Relaxed structures: InP0.1875Sb0.8125/Zn0.0625Cd0.5625Mg0.375Te on MgTe(110)

Each layer is strained to the substrate's lattice, and an alloy is one quasirandom cell.

Bulk InP0.1875Sb0.8125, strained in its (110) plane (16 In, 3 P and 13 Sb atoms), relaxed in r2SCAN+rVV10:
32
Lattice="9.1245 0 0 0 12.904 0 0 0 9.0115" pbc="T T T"
P 2.218 4.843 1.192
Sb 6.875 4.857 1.178
In 4.404 6.288 1.164
Sb 2.229 11.298 1.18
Sb 6.903 11.296 1.178
In 4.566 12.858 1.156
In 0.004 0.123 1.269
In 0.126 6.435 1.255
In 2.15 3.231 3.256
P 0.029 8.019 3.342
P 0.035 1.668 3.351
Sb 4.542 1.671 3.357
In 6.99 3.103 3.366
Sb 4.545 8.044 3.353
In 2.139 9.543 3.375
In 6.998 9.512 3.353
In 0.025 0.154 5.48
In 0.012 6.563 5.486
Sb 2.231 4.836 5.601
Sb 6.898 4.845 5.577
In 4.558 6.406 5.611
Sb 2.23 11.299 5.572
Sb 6.901 11.296 5.574
In 4.547 12.895 5.604
Sb 0.026 1.65 7.903
Sb 4.527 1.658 7.91
In 6.862 3.258 7.89
Sb 0.022 8.022 7.905
Sb 4.537 8.03 7.92
In 2.253 9.71 7.882
In 6.869 9.673 7.901
In 2.245 3.379 8.043

Bulk Zn0.0625Cd0.5625Mg0.375Te, strained in its (110) plane (9 Cd, 6 Mg, 16 Te and 1 Zn atoms), relaxed in r2SCAN+rVV10:
32
Lattice="9.1245 0 0 0 12.904 0 0 0 9.1748" pbc="T T T"
Cd 0.02 0.038 1.188
Cd 4.549 0.028 1.166
Te 6.878 4.858 1.15
Cd 4.534 6.423 1.196
Mg 0.026 6.452 1.163
Te 2.283 11.258 1.165
Te 6.848 11.289 1.177
Te 2.248 4.759 1.259
Te 4.456 1.715 3.434
Cd 6.855 3.222 3.446
Te 0.002 8.07 3.427
Mg 2.282 9.668 3.439
Mg 6.844 9.67 3.44
Te 0.109 1.681 3.489
Zn 2.271 3.241 3.454
Te 4.562 8.084 3.485
Te 2.28 4.792 5.625
Mg 0.004 0.007 5.732
Cd 4.541 0.021 5.698
Te 6.842 4.888 5.725
Mg 0.021 6.434 5.68
Mg 4.536 6.434 5.73
Te 2.249 11.281 5.702
Te 6.86 11.303 5.696
Te 0.004 1.587 8.01
Te 4.564 1.618 8.019
Cd 6.856 3.247 8.016
Cd 2.275 3.258 8.02
Te 0.009 7.981 8.008
Te 4.558 8.01 8.023
Cd 2.276 9.667 8.014
Cd 6.854 9.674 8.021

A superlattice of the two layers (18 Cd, 32 In, 12 Mg, 6 P, 26 Sb, 32 Te and 2 Zn atoms), relaxed in r2SCAN:
128
Lattice="9.1245 0 0 0 12.904 0 0 0 36.3728" pbc="T T T"
Sb 6.885 4.87 1.104
Sb 2.209 11.307 1.072
Sb 6.922 11.303 1.058
P 2.206 4.897 1.182
In 4.412 6.263 1.239
In 4.565 12.81 1.203
In 0.005 0.122 1.323
In 0.111 6.441 1.336
In 2.15 3.295 3.234
P 0.032 1.733 3.335
Sb 4.547 1.735 3.311
In 6.993 3.182 3.329
P 0.029 8.105 3.331
Sb 4.55 8.141 3.312
In 2.135 9.638 3.325
In 7.006 9.613 3.298
In 0.024 0.212 5.46
In 0.012 6.626 5.463
Sb 6.897 11.36 5.547
In 4.547 0.06 5.565
Sb 2.238 4.904 5.574
Sb 6.895 4.909 5.554
In 4.562 6.486 5.564
Sb 2.233 11.363 5.551
Sb 0.025 1.722 7.869
Sb 4.53 1.721 7.875
In 6.859 3.327 7.874
Sb 0.025 8.094 7.878
Sb 4.54 8.097 7.886
In 6.869 9.742 7.878
In 2.259 9.779 7.867
In 2.249 3.443 8.01
In 4.568 0.029 10.141
In 4.4 6.363 10.149
In 0.007 0.189 10.239
P 2.221 4.913 10.162
Sb 6.871 4.929 10.172
In 0.127 6.501 10.234
Sb 2.235 11.365 10.183
Sb 6.902 11.363 10.172
In 2.153 3.315 12.233
P 0.038 1.75 12.31
Sb 4.543 1.744 12.345
P 0.037 8.087 12.321
Sb 4.544 8.104 12.349
In 7.001 9.567 12.344
In 6.992 3.182 12.369
In 2.142 9.617 12.392
In 0.015 0.239 14.426
In 0.009 6.689 14.497
Sb 6.917 11.367 14.549
In 4.561 0.035 14.573
Sb 2.223 4.936 14.566
Sb 6.915 4.936 14.584
In 4.568 6.487 14.629
Sb 2.219 11.379 14.594
In 2.266 3.231 16.818
In 6.866 3.257 16.824
In 2.244 9.694 16.841
In 6.885 9.718 16.843
Sb 4.575 1.638 16.897
Sb 9.119 1.613 16.887
Sb 4.566 8.115 16.927
Sb 0 8.042 16.962
Cd 0.022 0.011 19.157
Cd 4.549 0.049 19.165
Te 6.848 4.812 19.218
Mg 0.028 6.374 19.219
Cd 4.53 6.479 19.174
Te 2.279 4.711 19.311
Te 2.296 11.217 19.26
Te 6.838 11.252 19.273
Te 0.108 1.609 21.519
Te 4.453 1.639 21.514
Cd 6.849 3.139 21.51
Zn 2.271 3.158 21.507
Te 0 7.982 21.495
Mg 2.278 9.571 21.507
Mg 6.848 9.582 21.513
Te 4.564 8.013 21.565
Te 2.274 4.726 23.674
Te 2.239 11.215 23.74
Te 6.876 11.246 23.741
Te 6.849 4.827 23.771
Mg 4.536 6.348 23.778
Mg 0.025 6.37 23.762
Cd 4.541 12.848 23.775
Mg 0.013 12.865 23.769
Te 0.004 1.521 26.06
Te 4.559 1.556 26.085
Cd 2.269 3.202 26.081
Cd 6.856 3.182 26.06
Te 0.007 7.912 26.079
Te 4.554 7.943 26.057
Cd 2.27 9.6 26.05
Cd 6.852 9.608 26.063
Te 6.877 4.809 28.356
Mg 0.023 6.395 28.413
Cd 4.529 6.372 28.414
Te 2.276 11.186 28.377
Te 6.845 11.22 28.395
Cd 0.017 12.874 28.417
Cd 4.542 12.859 28.402
Te 2.241 4.706 28.497
Cd 6.852 3.157 30.633
Mg 2.27 9.591 30.637
Te 0.103 1.613 30.723
Te 4.452 1.654 30.661
Zn 2.263 3.172 30.686
Te 4.564 8.038 30.701
Te 9.117 8.002 30.683
Mg 6.849 9.618 30.659
Te 2.285 4.709 32.87
Te 6.833 4.819 32.903
Mg 0.028 6.327 32.909
Mg 4.528 6.353 32.905
Te 2.245 11.222 32.87
Te 6.858 11.266 32.897
Cd 4.524 12.886 32.943
Mg 0.019 12.864 32.978
Te 0.05 1.609 35.247
Cd 6.855 3.236 35.242
Te 0.031 7.902 35.224
Te 4.53 7.914 35.222
Cd 6.861 9.61 35.222
Cd 2.265 9.654 35.218
Te 4.506 1.62 35.263
Cd 2.256 3.43 35.447
